Relaxed surfaces of AgLa4O7 (C2/m)

Miller indices refer to the conventional cell with roughly a = 13.3 Å, b = 4.2 Å, c = 9.5 Å, beta = 133.5°. A slab's termination, or an adsorbate's site, needn't be the most stable one. Unless it was free, the lattice is the bulk crystal's, which may come from another functional.

A (20-3) slab (4 Ag, 16 La and 28 O atoms), relaxed in r2SCAN+rVV10:
48
Lattice="4.1586 0 0 -2.0793 15.1575 0 0 0 27.6793" pbc="T T F"
O 0 1.369 8.199
O 0 6.409 8.71
O 2.079 9.547 8.847
La 2.079 0.505 9.011
La 2.079 5.495 9.315
Ag 0 2.933 9.486
La 0 8.652 9.524
O 2.079 2.984 9.575
La 2.079 11.825 9.562
O 2.079 14.158 9.69
O 0 11.08 10.226
O 2.079 7.219 10.81
O 0 4.397 10.935
O 2.079 0.502 11.317
O 2.079 12.192 11.904
La 2.079 14.686 12.069
O 0 8.745 12.21
La 2.079 2.907 12.25
La 0 6.225 12.39
Ag 2.079 8.719 12.357
La 0 11.226 12.567
O 0 1.854 12.937
O 2.079 5.273 13.014
O 0 13.409 13.681
O 2.079 10.094 13.998
O 2.079 3.073 14.666
O 0 6.492 14.743
La 2.079 12.278 15.113
La 0 2.121 15.289
Ag 0 14.785 15.322
La 2.079 5.439 15.429
O 2.079 14.758 15.47
La 0 8.817 15.611
O 0 11.311 15.776
O 2.079 7.844 16.363
O 0 3.949 16.745
O 2.079 1.127 16.87
O 2.079 12.424 17.453
O 0 9.346 17.989
O 2.079 5.362 18.104
La 0 11.679 18.118
Ag 0 5.413 18.193
La 2.079 14.852 18.155
La 2.079 2.851 18.364
La 2.079 7.841 18.668
O 0 13.956 18.832
O 0 1.937 18.969
O 0 6.977 19.481

A (021) slab (6 Ag, 24 La and 42 O atoms), relaxed in r2SCAN+rVV10 with the first 28 atoms held:
72
Lattice="7.0481 0 0 0.4424 13.3404 0 0 0 27.3253" pbc="T T F"
La 4.949 4.432 11.479
O 5.127 2.008 11.559
Ag 5.821 0.041 11.793
O 6.042 6.711 11.793
O 6.958 11.414 12.028
La 7.136 8.99 12.108
O 0.824 2.878 12.397
La 1.434 5.255 12.562
O 1.906 7.695 12.682
O 2.739 12.417 12.891
La 2.768 1.516 13.012
O 3.378 3.894 13.176
O 4.735 8.698 13.545
La 4.557 11.123 13.466
O 5.208 0.061 13.78
Ag 5.429 6.731 13.78
O 6.123 4.764 14.014
La 6.301 2.34 14.094
O 0.432 9.568 14.384
La 1.042 11.946 14.548
O 1.071 1.045 14.669
O 1.904 5.768 14.878
La 2.376 8.207 14.998
O 2.986 10.585 15.162
O 3.9 2.048 15.532
La 3.722 4.473 15.452
Ag 4.594 0.081 15.767
O 4.816 6.752 15.767
Ag 1.432 13.27 7.931
O 0.608 6.688 8.017
O 1.731 1.943 8.22
La 1.332 8.906 8.309
O 0.855 11.233 8.287
La 2.523 5.388 8.807
O 3.15 7.599 8.815
O 3.976 12.399 8.975
La 3.819 1.431 9.159
O 4.19 3.747 9.342
La 5.803 11.213 9.487
O 6.227 8.705 9.663
O 6.308 0.155 9.766
Ag 6.709 6.676 9.794
La 0.424 2.292 10.106
O 0.404 4.77 10.173
O 1.776 9.508 10.49
La 2.299 11.857 10.603
O 2.264 1.01 10.784
O 3.15 5.787 10.981
La 3.66 8.175 11.064
O 4.28 10.561 11.207
O 5.831 11.53 15.887
La 5.823 9.044 16.014
O 6.59 2.937 16.367
O 0.565 7.755 16.55
La 0.181 5.332 16.576
O 1.596 12.454 16.811
La 1.558 1.569 17.079
O 2.04 4.003 17.054
O 3.237 8.658 17.422
La 3.374 11.098 17.504
O 4.591 13.255 17.76
Ag 4.132 6.832 17.895
O 4.687 4.792 18.048
La 5.086 2.207 18.052
O 6.209 9.705 18.185
La 6.983 11.994 18.305
O 6.887 0.974 18.589
La 1.102 8.414 18.674
O 0.984 6.033 18.806
O 2.96 2.354 19.032
O 1.739 10.675 19.01
La 2.619 4.497 19.204

A (20-1) slab (4 Ag, 16 La and 28 O atoms), relaxed in r2SCAN+rVV10:
48
Lattice="4.1586 0 0 0 13.4689 0 0 0 28.9797" pbc="T T F"
Ag 0 13.024 7.725
O 2.079 12.999 7.98
O 2.079 3.094 8.882
O 0 9.801 8.902
La 0 4.118 9.422
La 2.079 10.898 9.393
O 2.079 6.032 9.805
La 2.079 1.104 9.937
O 0 12.739 9.899
La 0 7.867 10.031
O 0 2.106 10.657
O 2.079 8.807 10.718
O 0 4.76 11.649
O 2.079 11.504 11.669
La 2.079 5.826 12.142
La 0 12.557 12.212
O 0 7.625 12.522
O 2.079 0.891 12.555
La 0 2.771 13.042
La 2.079 9.505 13.037
O 2.079 3.905 13.507
O 0 10.632 13.512
O 0 0.221 14.505
Ag 2.079 0.239 14.506
Ag 0 6.958 14.473
O 2.079 6.976 14.475
O 0 3.292 15.473
O 2.079 10.034 15.468
La 2.079 4.426 15.938
La 0 11.162 15.943
O 0 6.306 16.424
O 2.079 13.042 16.457
La 0 1.372 16.838
La 2.079 8.11 16.768
O 2.079 2.437 17.33
O 0 9.162 17.311
O 2.079 5.092 18.323
O 0 11.859 18.261
La 2.079 12.8 18.948
La 0 6.094 19.043
O 2.079 7.928 19.081
O 0 1.166 19.175
La 2.079 3.079 19.558
La 0 9.768 19.587
O 0 4.103 20.097
O 2.079 10.865 20.077
O 0 7.668 20.999
Ag 2.079 7.642 21.255

A (11-2) slab (4 Ag, 16 La and 28 O atoms), relaxed in r2SCAN+rVV10 with the first 19 atoms held:
48
Lattice="6.9903 0 0 1.6324 9.0332 0 0 0 28.0533" pbc="T T F"
O 3.377 5.838 11.79
O 1.014 3.943 12.029
La 0.749 1.16 12.35
O 5.53 2.413 12.548
La 3.321 3.665 12.745
O 3.057 0.882 13.066
O 2.326 8.021 13.305
La 4.614 7.131 13.465
O 6.957 6.34 13.736
Ag 4.912 1.089 14.027
O 4.499 4.871 14.317
La 6.842 4.079 14.588
O 2.14 3.19 14.749
O 6.767 1.295 14.987
La 8.135 7.546 15.308
O 5.926 8.798 15.506
La 2.084 1.017 15.703
O 3.452 7.267 16.024
O 1.089 5.373 16.263
O 1.088 2.32 7.972
Ag 7.222 7.391 8.641
La 1.218 0.226 8.723
O 5.147 8.385 8.828
O 2.328 6.725 9.048
La 1.807 3.766 9.346
O 6.851 5.245 9.767
La 4.555 6.204 9.831
O 4.206 3.58 10.21
O 2.069 1.543 10.418
O 6.605 0.055 10.633
La 4.276 0.718 10.699
Ag 6.119 3.778 11.082
O 5.731 7.541 11.428
La 8.081 6.677 11.644
O 5.711 3.656 16.608
La 3.34 4.513 16.572
Ag 5.311 7.465 16.924
La 5.649 1.476 17.424
O 3.267 2.136 17.404
O 0.849 0.535 17.589
O 7.153 7.7 17.769
O 4.636 6.104 18.202
La 6.864 4.94 18.266
O 2.08 4.863 18.819
La 2.634 7.375 18.759
O 6.716 2.7 19.07
La 1.82 1.894 19.319
O 3.424 8.858 20.101

A (310) slab (5 Ag, 20 La and 35 O atoms), relaxed in r2SCAN+rVV10 with the first 22 atoms held:
60
Lattice="9.1351 0 0 -4.4301 8.0397 0 0 0 28.1206" pbc="T T F"
O 1.247 6.272 11.914
O 2.036 1.933 12.231
La 0.346 4.182 12.273
La -0.558 7.841 12.273
O -1.505 5.615 12.671
Ag 3.456 3.324 12.907
O 8.417 1.033 13.143
La 6.566 2.466 13.54
La 3.04 6.846 13.54
O 4.875 4.714 13.583
O 5.665 0.375 13.9
O 2.036 4.155 14.178
O -1.592 7.934 14.457
La 1.032 1.463 14.817
O -0.803 3.595 14.774
La -2.494 5.844 14.817
O 4.791 7.277 15.214
Ag 0.616 4.985 15.45
O 5.577 2.694 15.686
La 4.63 0.469 16.083
La 3.726 4.127 16.083
O 2.036 6.376 16.126
O 2.241 1.393 7.923
Ag 0.296 0.806 8.016
O 0.528 5.782 8.162
La -1.228 7.278 8.473
La -0.441 3.814 8.6
O -2.122 5.163 8.862
O 7.726 0.413 9.103
O 3.975 4.63 9.509
La 2.307 6.254 9.721
O 4.706 0.408 9.824
La 3.19 2.586 9.751
O 1.257 3.863 10.118
Ag 6.319 1.642 10.227
O -2.342 7.482 10.542
O -1.351 3.018 10.865
La 5.834 5.193 10.926
La 0.225 0.78 11.065
O 4.089 6.748 11.434
O 4.959 2.581 11.594
O 2.834 2.034 16.437
O -0.922 5.689 16.763
O 0.01 1.554 16.941
La -1.707 3.142 17.419
O 5.483 5.353 17.466
La 3.824 7.547 17.496
O 6.391 0.974 17.718
Ag -2.182 6.666 18.04
O 2.87 4.335 18.195
O -0.6 7.852 18.514
La 0.949 5.671 18.554
La 1.84 2.002 18.652
O 0.168 3.603 18.892
O -3.502 7.692 19.105
O 6.24 3.214 19.48
La 4.503 4.572 19.748
O 2.395 6.962 19.684
La 5.499 1.051 19.808
O 3.662 2.505 20.17

A (110) slab (3 Ag, 12 La and 21 O atoms), relaxed in r2SCAN+rVV10 with the first 14 atoms held:
36
Lattice="6.9903 0 0 -0.8415 6.9977 0 0 0 26.7576" pbc="T T F"
O 3.898 0.165 11.3
Ag 5.753 1.087 11.639
O 0.618 2.009 11.977
O 4.104 4.439 12.415
La 2.926 2.466 12.595
O 0.693 6.352 13.03
La 6.446 4.245 13.228
O 5.135 1.63 13.548
La 2.982 6.013 13.867
O 1.744 3.906 14.066
La 0.353 0.795 14.501
O 5.324 5.819 14.681
O 2.661 1.252 15.119
Ag 4.516 2.174 15.457
O 2.032 1.904 7.801
Ag 0.454 0.604 8.009
La 4.053 1.518 8.773
O 5.399 3.29 8.757
O 1.946 5.456 9.239
La 0.792 3.45 9.299
O 6.116 0.161 9.602
La 4.239 4.952 10.105
O 2.944 2.84 10.294
La 0.724 6.747 10.761
O -0.385 4.782 10.919
O 6.335 3.011 15.723
O 2.858 5.573 16.167
La 1.719 3.583 16.576
O 0.153 0.407 16.727
La 5.171 5.356 17.005
O 4.057 2.888 17.279
La 2.54 0.093 17.648
O 0.452 5.06 17.784
La 6.138 1.792 18.249
O 1.392 2.005 18.442
O 4.03 6.965 18.403

A (311) slab (6 Ag, 24 La and 42 O atoms), relaxed in r2SCAN+rVV10 with the first 29 atoms held:
72
Lattice="9.1351 0 0 1.8654 10.0294 0 0 0 28.2928" pbc="T T F"
O 9.666 5.621 11.898
La 7.815 7.107 11.918
O 3.285 8.903 12.108
La 6.025 0.669 12.297
O 4.174 2.156 12.318
La 8.719 3.568 12.846
O 6.914 5.176 12.797
O 9.581 8.513 12.826
Ag 0 0 13.127
O 1.419 1.517 13.428
La 2.282 6.461 13.408
O 4.087 4.853 13.458
O 6.826 7.873 13.936
La 4.976 9.36 13.957
O 7.715 1.126 14.146
La 3.185 2.922 14.336
O 1.335 4.409 14.357
O 4.074 7.429 14.835
O 4.876 0.736 14.864
La 5.879 5.821 14.885
Ag 6.296 2.252 15.166
La 8.577 8.714 15.447
O 7.715 3.769 15.467
O 10.382 7.105 15.496
O 2.121 0.096 15.975
La 9.406 1.583 15.996
O 4.876 3.379 16.185
La 9.481 5.174 16.374
O 7.63 6.661 16.395
O 6.224 1.008 7.895
La 4.656 2.567 7.941
O 3.646 0.727 8.807
O 6.338 3.778 8.902
Ag 7.668 5.406 8.959
La 7.064 9.136 8.983
O 9.197 6.884 9.274
La 7.908 1.886 9.403
O 0.537 0.312 9.555
O 3.405 3.444 9.709
La 1.534 4.962 9.941
O 6.288 6.887 10.038
O 8.786 9.836 10.316
La 10.708 8.468 10.35
La 2.401 1.326 10.739
O 0.612 2.998 10.674
O 3.152 6.395 10.814
Ag 4.697 7.799 11.016
La 5.149 4.242 11.321
O 6.097 9.342 11.333
O 6.944 2.56 11.451
O 10.358 9.704 16.85
O 2.022 3.019 16.959
La 3.044 8.057 16.991
Ag 3.466 4.534 17.327
O 7.475 9.367 17.422
O 5.036 5.878 17.508
La 3.884 0.974 17.558
O 8.491 2.454 17.942
La 6.589 3.811 17.985
O 1.837 5.498 18.346
La 6.69 7.433 18.417
O 4.782 8.903 18.562
O 5.753 1.939 18.743
La 7.415 0.196 18.946
O 8.311 5.316 18.947
La 1.015 3.106 19.323
Ag 9.725 6.819 19.251
O 1.991 8.319 19.303
O 2.632 1.551 19.499
O 8.366 8.164 19.905
O 9.185 1.15 20.34
La 3.545 9.706 20.341
